Relaxed structures: Cc Cu2SnS3(010) on Pnma GdGaO3(100)

2 cells of Cu2SnS3(010) on 2 of GdGaO3(100), with [101] along [010]; the film is strained by −0.7% and −2.4% in the plane and +1.6% along its normal. The learned potential PET-MAD placed the film on the substrate, for up to three pairs of terminations. DFT then relaxed up to 6 Å on each side of the interface, with the rest of the substrate held and the rest of the film rigid, and the same atoms of each slab alone.

The interface (32 Cu, 28 Ga, 28 Gd, 84 O, 48 S and 16 Sn atoms), relaxed in r2SCAN+rVV10:
236
Lattice="0 7.5784 0 -10.5705 0 0 0 0 56" pbc="T T F"
O -7.021 3.644 7.249
O -1.736 3.644 7.249
O -7.02 0.148 7.252
O -1.735 0.148 7.252
O -10.012 1.896 7.862
O -4.726 1.896 7.862
Gd -7.769 5.686 7.88
Gd -2.484 5.686 7.88
Ga -5.401 0.13 8.216
Ga -0.116 0.13 8.216
Ga -5.403 3.662 8.215
Ga -0.117 3.662 8.215
O -5.602 5.684 8.213
O -0.316 5.684 8.213
Gd -7.876 1.897 8.34
Gd -2.591 1.897 8.34
O -9.004 4.185 9.181
O -3.719 4.185 9.181
O -9.005 7.183 9.181
O -3.719 7.183 9.181
O -6.291 0.395 9.884
O -1.006 0.395 9.884
O -6.295 3.39 9.881
O -1.009 3.39 9.881
Gd -10.424 5.684 10.497
Gd -5.139 5.684 10.497
O -8.491 1.895 10.652
O -3.206 1.895 10.652
Ga -7.94 0.022 10.85
Ga -2.655 0.022 10.85
Ga -7.94 3.769 10.851
Ga -2.655 3.769 10.851
O -7.388 5.684 10.979
O -2.103 5.684 10.979
Gd -5.368 1.895 11.264
Gd -0.083 1.895 11.264
O -9.503 4.203 11.986
O -4.218 4.203 11.986
O -9.502 7.164 11.987
O -4.216 7.164 11.987
O -6.88 0.392 12.523
O -1.595 0.392 12.523
O -6.88 3.397 12.523
O -1.595 3.397 12.523
Gd -8.016 5.684 13.28
Gd -2.731 5.684 13.28
O -10.043 1.895 13.462
O -4.758 1.895 13.462
Ga -5.285 0 13.628
Ga 0 0 13.628
Ga -5.285 3.789 13.628
Ga 0 3.789 13.628
O -5.813 5.684 13.794
O -0.527 5.684 13.794
Gd -7.84 1.895 13.976
Gd -2.554 1.895 13.976
O -8.975 4.181 14.733
O -3.69 4.181 14.733
O -8.975 7.186 14.733
O -3.69 7.186 14.733
O -6.333 0.392 15.287
O -1.048 0.392 15.287
O -6.333 3.397 15.287
O -1.048 3.397 15.287
Gd -10.482 5.684 16.044
Gd -5.197 5.684 16.044
O -8.455 1.895 16.227
O -3.17 1.895 16.227
Ga -7.928 0 16.392
Ga -2.643 0 16.392
Ga -7.928 3.789 16.392
Ga -2.643 3.789 16.392
O -7.4 5.684 16.558
O -2.115 5.684 16.558
Gd -5.374 1.895 16.74
Gd -0.088 1.895 16.74
O -9.523 4.181 17.497
O -4.238 4.181 17.497
O -9.523 7.186 17.497
O -4.238 7.186 17.497
O -6.88 0.392 18.052
O -1.595 0.392 18.052
O -6.88 3.397 18.052
O -1.595 3.397 18.052
Gd -8.016 5.684 18.809
Gd -2.731 5.684 18.809
O -10.043 1.895 18.991
O -4.758 1.895 18.991
Ga -5.285 0 19.157
Ga 0 0 19.157
Ga -5.285 3.789 19.157
Ga 0 3.789 19.157
O -5.813 5.684 19.323
O -0.527 5.684 19.323
Gd -7.84 1.895 19.505
Gd -2.554 1.895 19.505
O -8.975 4.181 20.262
O -3.69 4.181 20.262
O -8.975 7.186 20.262
O -3.69 7.186 20.262
O -6.341 0.367 20.829
O -1.051 0.38 20.827
O -6.337 3.409 20.827
O -1.055 3.423 20.828
Gd -10.498 5.683 21.579
Gd -5.215 5.685 21.583
O -8.401 1.887 21.761
O -3.113 1.902 21.762
Ga -7.923 3.8 21.929
Ga -2.622 3.806 21.936
Ga -7.909 7.562 21.938
Ga -2.636 7.567 21.928
O -7.433 5.679 22.142
O -2.145 5.689 22.145
Gd -5.34 1.874 22.227
Gd -0.055 1.916 22.228
O -9.56 4.094 22.903
O -4.221 4.124 22.925
O -9.508 7.237 22.929
O -4.274 7.279 22.902
O -1.655 0.394 23.682
O -6.943 3.396 23.683
O -6.949 0.374 23.75
O -1.662 3.415 23.751
O -10.138 1.874 24.452
O -4.864 1.916 24.457
Ga -5.236 3.842 24.471
Gd -7.966 5.671 24.502
O -5.737 5.66 24.483
Gd -2.682 5.697 24.502
O -0.456 5.709 24.508
Ga -10.521 7.528 24.474
Ga -10.514 3.867 24.557
Ga -5.231 7.5 24.556
Gd -2.724 1.842 25.132
Gd -8.004 1.949 25.139
O -8.98 3.979 25.653
O -3.696 7.388 25.651
O -3.839 3.977 25.809
O -9.121 7.395 25.813
Cu -5.054 0.011 27.315
S -0.992 1.864 27.333
Cu -10.328 3.774 27.319
S -6.52 5.864 27.334
S -6.273 1.936 27.353
S -1.213 5.512 27.372
Sn -4.982 4.036 27.565
Sn -10.263 7.357 27.567
S -8.886 3.819 29.125
S -3.606 7.573 29.119
Cu -7.623 1.937 29.204
Cu -2.309 1.858 29.208
Cu -7.614 5.69 29.311
Cu -2.357 5.685 29.323
S -8.838 0.025 29.446
S -3.552 3.751 29.437
S -6.317 1.976 31.127
Sn -10.257 3.668 31.084
Sn -4.971 7.461 31.084
Cu -10.237 0.062 31.247
S -1.148 1.775 31.178
Cu -4.946 3.8 31.239
S -6.396 5.541 31.212
S -1.002 5.785 31.158
Cu -2.297 1.926 33.119
Cu -7.582 5.715 33.119
S -3.679 0.089 33.229
S -3.762 3.669 33.168
S -8.965 3.878 33.229
S -9.047 7.458 33.168
Sn -7.614 1.791 33.273
Sn -2.329 5.581 33.273
S -0.955 1.879 34.957
S -6.24 5.668 34.957
Cu -10.29 3.769 35.107
Cu -5.003 3.772 35.074
Cu -10.289 7.561 35.074
Cu -5.005 7.558 35.107
S -6.235 1.88 35.23
S -0.95 5.67 35.23
Sn -2.331 1.791 36.916
Sn -7.616 5.58 36.916
S -8.966 0.087 36.957
S -9.047 3.667 37.015
S -3.681 3.876 36.957
S -3.761 7.457 37.015
Cu -7.586 1.922 37.059
Cu -2.301 5.711 37.059
Cu -4.94 0.032 38.946
Cu -10.225 3.821 38.946
S -6.404 1.775 38.994
S -1.119 5.564 38.994
S -1.037 1.984 39.055
Sn -4.972 3.686 39.1
S -6.322 5.773 39.055
Sn -10.257 7.475 39.1
S -8.883 3.773 40.784
S -3.598 7.562 40.784
Cu -7.646 1.878 40.9
Cu -2.362 1.874 40.934
Cu -7.647 5.663 40.934
Cu -2.361 5.667 40.9
S -3.592 3.775 41.056
S -8.877 7.564 41.056
Sn -10.259 3.686 42.742
Sn -4.974 7.475 42.742
S -1.119 1.773 42.841
S -6.323 1.982 42.784
S -6.404 5.562 42.841
S -1.038 5.771 42.784
Cu -10.228 0.028 42.885
Cu -4.943 3.817 42.885
Cu -2.287 1.933 44.788
S -3.767 3.664 44.801
Cu -7.572 5.723 44.788
S -9.052 7.453 44.801
S -3.678 0.094 44.862
Sn -7.617 1.783 44.922
S -8.964 3.883 44.862
Sn -2.332 5.572 44.922
S -0.948 1.873 46.595
S -6.233 5.662 46.595
Cu -10.203 0.029 46.799
S -6.198 1.897 46.837
Cu -10.26 3.742 46.823
Cu -4.917 3.818 46.799
S -0.913 5.686 46.837
Cu -4.974 7.531 46.823
Cu -8.041 1.884 48.098
Cu -2.756 5.673 48.098
Sn -2.431 1.899 48.566
Sn -7.716 5.689 48.566
S -9.098 3.708 48.741
S -3.812 7.497 48.741
S -9.114 0.08 48.765
S -3.829 3.87 48.765

The strained slab of Cc Cu2SnS3(010) alone (32 Cu, 48 S and 16 Sn atoms), relaxed in r2SCAN+rVV10:
96
Lattice="0 7.5784 0 -10.5705 0 0 0 0 34.56" pbc="T T F"
S -1.156 2.03 6.396
S -6.447 5.843 6.384
S -6.45 1.823 6.455
S -1.157 5.585 6.453
Cu -5.407 0.03 7.172
Sn -0.168 0.03 7.192
Sn -5.476 3.847 7.213
Cu -0.115 3.794 7.178
Cu -7.589 1.883 8.432
Cu -2.219 1.89 8.412
Cu -7.489 5.658 8.407
Cu -2.305 5.692 8.421
S -3.585 0.022 8.454
S -8.865 3.798 8.463
S -3.571 3.777 8.666
S -8.852 7.548 8.669
S -6.323 1.98 10.425
Sn -10.268 3.679 10.4
S -1.042 5.773 10.424
Sn -4.978 7.465 10.396
Cu -10.218 0.04 10.5
S -1.145 1.775 10.467
Cu -4.93 3.824 10.502
S -6.428 5.561 10.469
Cu -2.304 1.934 12.411
Cu -7.589 5.723 12.411
S -3.686 0.097 12.521
S -3.768 3.677 12.46
S -8.971 3.886 12.521
S -9.053 7.466 12.46
Sn -7.621 1.799 12.565
Sn -2.336 5.588 12.565
S -0.962 1.886 14.249
S -6.247 5.676 14.249
Cu -10.296 3.777 14.399
Cu -5.01 3.78 14.366
Cu -10.295 7.569 14.366
Cu -5.011 7.566 14.399
S -6.241 1.888 14.521
S -0.956 5.677 14.521
S -8.973 0.095 16.249
Sn -2.338 1.799 16.207
S -3.687 3.884 16.249
Sn -7.623 5.588 16.207
S -9.053 3.675 16.306
S -3.768 7.464 16.306
Cu -7.592 1.93 16.351
Cu -2.307 5.719 16.351
Cu -4.946 0.04 18.238
Cu -10.232 3.829 18.238
S -6.411 1.782 18.286
S -1.044 1.991 18.347
S -1.126 5.572 18.286
S -6.329 5.781 18.347
Sn -4.979 3.694 18.392
Sn -10.264 7.483 18.392
S -8.89 3.781 20.076
S -3.604 7.57 20.076
Cu -7.652 1.885 20.192
Cu -2.369 1.882 20.226
Cu -7.654 5.671 20.226
Cu -2.367 5.675 20.192
S -3.599 3.783 20.348
S -8.884 7.572 20.348
Sn -10.266 3.693 22.034
Sn -4.98 7.483 22.034
S -1.125 1.781 22.133
S -6.33 1.989 22.076
S -6.411 5.57 22.133
S -1.045 5.779 22.076
Cu -10.235 0.035 22.177
Cu -4.95 3.825 22.177
Cu -2.293 1.941 24.08
S -3.773 3.672 24.093
Cu -7.578 5.73 24.08
S -9.059 7.461 24.093
S -3.685 0.102 24.154
Sn -7.624 1.791 24.214
S -8.97 3.891 24.154
Sn -2.339 5.58 24.214
S -0.954 1.88 25.887
S -6.239 5.669 25.887
Cu -10.209 0.037 26.091
S -6.205 1.904 26.128
Cu -10.266 3.749 26.115
Cu -4.924 3.826 26.091
S -0.919 5.694 26.128
Cu -4.981 7.539 26.115
Cu -8.048 1.891 27.39
Cu -2.763 5.681 27.39
Sn -2.437 1.907 27.858
Sn -7.723 5.696 27.858
S -9.104 3.716 28.033
S -3.819 7.505 28.033
S -9.121 0.088 28.057
S -3.836 3.877 28.057

The interface (32 Cu, 28 Ga, 28 Gd, 84 O, 48 S and 16 Sn atoms), relaxed in r2SCAN+rVV10:
236
Lattice="0 7.5784 0 -10.5705 0 0 0 0 57.6" pbc="T T F"
O -7.02 0.148 7.107
O -1.735 0.148 7.107
O -7.021 3.644 7.104
O -1.736 3.644 7.104
O -10.012 1.896 7.717
O -4.726 1.896 7.717
Gd -7.769 5.686 7.735
Gd -2.484 5.686 7.735
Ga -5.401 0.13 8.072
Ga -0.116 0.13 8.072
Ga -5.403 3.662 8.07
Ga -0.117 3.662 8.07
O -5.602 5.684 8.068
O -0.316 5.684 8.068
Gd -7.876 1.897 8.195
Gd -2.591 1.897 8.195
O -9.004 4.185 9.037
O -3.719 4.185 9.037
O -9.005 7.183 9.036
O -3.719 7.183 9.036
O -6.291 0.395 9.739
O -1.006 0.395 9.739
O -6.295 3.39 9.736
O -1.009 3.39 9.736
Gd -10.424 5.684 10.352
Gd -5.139 5.684 10.352
O -8.491 1.895 10.507
O -3.206 1.895 10.507
Ga -7.94 0.022 10.706
Ga -2.655 0.022 10.706
Ga -7.94 3.769 10.706
Ga -2.655 3.769 10.706
O -7.388 5.684 10.835
O -2.103 5.684 10.835
Gd -5.368 1.895 11.119
Gd -0.083 1.895 11.119
O -9.503 4.203 11.841
O -4.218 4.203 11.841
O -9.502 7.164 11.842
O -4.216 7.164 11.842
O -6.88 0.392 12.378
O -1.595 0.392 12.378
O -6.88 3.397 12.378
O -1.595 3.397 12.378
Gd -8.016 5.684 13.135
Gd -2.731 5.684 13.135
O -10.043 1.895 13.317
O -4.758 1.895 13.317
Ga -5.285 0 13.483
Ga 0 0 13.483
Ga -5.285 3.789 13.483
Ga 0 3.789 13.483
O -5.813 5.684 13.649
O -0.527 5.684 13.649
Gd -7.84 1.895 13.831
Gd -2.554 1.895 13.831
O -8.975 4.181 14.588
O -3.69 4.181 14.588
O -8.975 7.186 14.588
O -3.69 7.186 14.588
O -6.333 0.392 15.142
O -1.048 0.392 15.142
O -6.333 3.397 15.142
O -1.048 3.397 15.142
Gd -10.482 5.684 15.9
Gd -5.197 5.684 15.9
O -8.455 1.895 16.081
O -3.17 1.895 16.081
Ga -7.928 0 16.247
Ga -2.643 0 16.247
Ga -7.928 3.789 16.247
Ga -2.643 3.789 16.247
O -7.4 5.684 16.413
O -2.115 5.684 16.413
Gd -5.374 1.895 16.595
Gd -0.088 1.895 16.595
O -9.523 4.181 17.353
O -4.238 4.181 17.353
O -9.523 7.186 17.353
O -4.238 7.186 17.353
O -6.88 0.392 17.907
O -1.595 0.392 17.907
O -6.88 3.397 17.907
O -1.595 3.397 17.907
Gd -8.016 5.684 18.664
Gd -2.731 5.684 18.664
O -10.043 1.895 18.846
O -4.758 1.895 18.846
Ga -5.285 0 19.012
Ga 0 0 19.012
Ga -5.285 3.789 19.012
Ga 0 3.789 19.012
O -5.813 5.684 19.178
O -0.527 5.684 19.178
Gd -7.84 1.895 19.36
Gd -2.554 1.895 19.36
O -8.975 4.181 20.117
O -3.69 4.181 20.117
O -8.975 7.186 20.117
O -3.69 7.186 20.117
O -6.351 0.381 20.653
O -1.053 0.384 20.667
O -6.347 3.39 20.666
O -1.05 3.407 20.669
Gd -10.481 5.682 21.404
Gd -5.204 5.695 21.406
O -3.118 1.895 21.638
O -8.447 1.897 21.686
Ga -7.919 3.799 21.783
Ga -2.624 3.812 21.786
Ga -7.91 7.567 21.776
Ga -2.628 7.552 21.795
O -7.408 5.676 21.964
O -2.097 5.683 21.979
Gd -5.358 1.861 22.11
Gd -0.139 1.896 22.151
O -9.545 4.15 22.832
O -4.225 4.205 22.816
O -9.523 7.214 22.807
O -4.241 7.187 22.815
O -6.832 0.375 23.444
O -1.553 0.37 23.465
O -6.838 3.397 23.466
O -1.613 3.424 23.488
O -4.784 1.901 24.294
Gd -7.961 5.725 24.263
Gd -2.753 5.673 24.297
Ga -5.226 3.887 24.393
O -10.289 1.888 24.465
Ga -10.528 3.905 24.484
Ga -10.471 7.448 24.456
Ga -5.159 7.522 24.542
Gd -8.06 1.851 24.748
O -5.8 5.7 24.728
O -0.564 5.698 24.739
Gd -2.627 1.853 24.902
O -8.825 3.969 25.434
O -8.893 7.393 25.475
O -3.487 7.408 25.452
O -3.789 3.909 25.618
S -6.182 1.121 26.686
S -0.956 3.195 26.89
Cu -4.684 2.825 26.965
Cu -9.408 4.05 27.279
Sn -7.647 0.179 28.356
S -9.262 5.914 28.516
S -3.745 6.059 28.539
Sn -2.363 4.003 28.612
S -8.878 2.304 28.767
S -3.808 2.123 28.891
Cu -2.662 0.273 29.226
Cu -7.965 4.359 29.347
Cu -10.146 5.917 30.595
S -1.066 0.103 30.724
S -6.435 0.292 30.654
S -6.352 3.963 30.747
S -1.048 4.171 30.75
Sn -4.942 5.912 30.746
Sn -10.271 2.077 30.781
Cu -5.081 2.087 30.75
S -3.613 2.167 32.48
S -8.886 5.96 32.481
Cu -7.663 0.272 32.62
Cu -2.377 0.275 32.587
Cu -7.662 4.065 32.587
Cu -2.378 4.061 32.62
S -8.893 2.173 32.743
S -3.608 5.962 32.743
Sn -4.99 2.084 34.429
Sn -10.275 5.873 34.429
S -6.42 0.171 34.528
S -1.054 0.379 34.471
S -1.135 3.96 34.528
S -6.339 4.169 34.471
Cu -10.244 2.215 34.572
Cu -4.959 6.004 34.572
Cu -7.598 0.324 36.459
S -9.063 2.067 36.508
Cu -2.313 4.113 36.459
S -3.778 5.856 36.508
Sn -2.345 0.189 36.614
S -3.695 2.276 36.569
Sn -7.63 3.978 36.614
S -8.981 6.065 36.569
S -6.256 0.276 38.297
S -0.971 4.066 38.297
Cu -10.304 2.17 38.414
Cu -5.021 2.167 38.447
Cu -10.306 5.956 38.447
Cu -5.019 5.959 38.414
S -0.965 0.278 38.57
S -6.251 4.067 38.57
Sn -7.632 0.189 40.256
S -8.982 2.274 40.298
Sn -2.347 3.978 40.256
S -3.696 6.063 40.298
Cu -2.316 0.32 40.399
S -3.777 2.065 40.355
Cu -7.602 4.109 40.399
S -9.063 5.854 40.355
S -1.135 0.172 42.335
Cu -4.956 2.219 42.286
S -6.42 3.962 42.335
Cu -10.241 6.008 42.286
S -6.338 0.381 42.396
Sn -10.273 2.084 42.44
S -1.053 4.171 42.396
Sn -4.988 5.873 42.44
S -3.614 2.171 44.124
S -8.899 5.96 44.124
Cu -2.377 0.275 44.241
Cu -7.662 4.065 44.241
Cu -7.663 0.272 44.274
Cu -2.378 4.061 44.274
S -8.893 2.173 44.397
S -3.608 5.962 44.397
S -6.342 0.121 46.107
Sn -4.987 2.094 46.094
S -1.057 3.91 46.107
Sn -10.272 5.883 46.094
S -1.113 0.351 46.179
Cu -10.239 2.106 46.207
S -6.399 4.141 46.179
Cu -4.954 5.896 46.207
Cu -7.927 0.246 47.597
Cu -2.642 4.035 47.597
S -8.985 2.12 48.111
S -3.7 5.909 48.111
S -3.828 2.285 48.254
S -9.114 6.074 48.254
Sn -2.336 0.319 48.435
Sn -7.621 4.108 48.435
Cu -10.417 1.553 49.558
Cu -5.132 5.342 49.558
S -1.345 0.474 50.553
S -6.631 4.263 50.553

The strained slab of Cc Cu2SnS3(010) alone (32 Cu, 48 S and 16 Sn atoms), relaxed in r2SCAN+rVV10:
96
Lattice="0 7.5784 0 -10.5705 0 0 0 0 38.4" pbc="T T F"
S -6.587 0.474 7.064
S -1.302 4.263 7.064
Cu -5.098 1.538 8.091
Cu -10.384 5.327 8.091
Sn -7.561 0.336 9.193
Sn -2.276 4.126 9.193
S -9.073 2.3 9.383
S -3.787 6.089 9.383
S -3.659 2.142 9.522
S -8.944 5.931 9.522
Cu -2.621 0.275 10.053
Cu -7.907 4.064 10.053
Cu -4.913 2.098 11.427
Cu -10.198 5.888 11.426
S -1.026 0.106 11.522
S -6.376 0.36 11.452
Sn -10.255 2.097 11.54
S -6.311 3.895 11.522
S -1.09 4.149 11.452
Sn -4.97 5.886 11.54
Cu -2.36 0.281 13.348
S -3.573 2.17 13.253
Cu -7.645 4.07 13.348
S -8.858 5.959 13.253
Cu -7.646 0.277 13.381
Cu -2.361 4.066 13.381
S -8.877 2.178 13.504
S -3.591 5.967 13.504
S -1.037 0.385 15.232
Sn -4.973 2.089 15.19
S -6.322 4.174 15.232
Sn -10.258 5.878 15.19
S -6.403 0.176 15.289
Cu -10.228 2.22 15.333
S -1.118 3.965 15.289
Cu -4.942 6.009 15.333
Cu -7.582 0.329 17.22
Cu -2.296 4.118 17.22
S -9.046 2.072 17.269
S -3.679 2.281 17.33
S -3.761 5.861 17.269
S -8.964 6.07 17.33
Sn -2.328 0.194 17.374
Sn -7.614 3.984 17.374
S -6.24 0.282 19.058
S -0.954 4.071 19.058
Cu -10.288 2.175 19.175
Cu -5.004 2.172 19.208
Cu -10.289 5.961 19.208
Cu -5.002 5.964 19.175
S -0.949 0.283 19.331
S -6.234 4.073 19.331
Sn -7.616 0.194 21.017
Sn -2.33 3.983 21.017
S -3.761 2.07 21.116
S -8.965 2.279 21.058
S -9.046 5.86 21.116
S -3.68 6.068 21.058
Cu -2.3 0.325 21.16
Cu -7.585 4.114 21.16
Cu -4.939 2.224 23.047
Cu -10.224 6.013 23.047
S -1.118 0.178 23.096
S -6.403 3.967 23.096
S -6.321 0.386 23.157
Sn -10.256 2.089 23.201
S -1.036 4.176 23.157
Sn -4.971 5.878 23.201
S -3.597 2.176 24.885
S -8.882 5.965 24.885
Cu -7.646 0.277 25.035
Cu -2.36 0.281 25.002
Cu -7.645 4.07 25.002
Cu -2.361 4.066 25.035
S -8.877 2.178 25.157
S -3.591 5.967 25.157
S -6.325 0.126 26.868
S -1.097 0.356 26.94
Sn -4.97 2.099 26.855
S -1.04 3.916 26.868
S -6.382 4.146 26.94
Sn -10.255 5.888 26.855
Cu -10.222 2.111 26.967
Cu -4.937 5.901 26.967
Cu -7.911 0.251 28.358
Cu -2.625 4.041 28.358
S -8.969 2.125 28.872
S -3.683 5.914 28.872
S -3.812 2.29 29.015
S -9.097 6.079 29.015
Sn -2.319 0.324 29.196
Sn -7.604 4.113 29.196
Cu -10.4 1.558 30.319
Cu -5.115 5.347 30.319
S -1.329 0.479 31.314
S -6.614 4.269 31.314
